Relaxed point defects in Ni6SiSn2 (P-62m)

Each is one defect in a periodic cell, named by the atoms that it adds and removes. Nearby atoms may have rearranged, and its site needn't be the most stable one. Unless it was free, the lattice is the bulk crystal's, which may come from another functional.

One interstitial C atom (CNi12Si2Sn4), relaxed in r2SCAN with the lattice free:
19
Lattice="3.5276 5.5698 0.5037 -3.2745 5.4344 -0.026 0.4939 0.2588 6.5725" pbc="T T T"
Sn 0.653 3.595 0.237
Sn -0.2 6.886 0.394
Ni -0.148 9.531 0.826
Si -2.928 5.776 1.517
Ni -1.537 3.626 1.7
Ni 1.434 5.553 2.034
Ni 1.559 2.342 2.198
Ni -0.554 1.519 3.262
Ni -1.5 5.579 3.31
Sn 0.434 7.41 3.464
Ni -0.285 9.852 3.567
Sn 0.332 3.94 3.739
Ni -1.742 7.47 4.919
Ni 1.426 5.775 5.229
Ni 1.499 8.93 5.263
Si 3.691 5.667 5.419
Ni -1.136 5.271 6.09
Ni 3.021 7.339 6.978
C 2.078 8.992 7.03
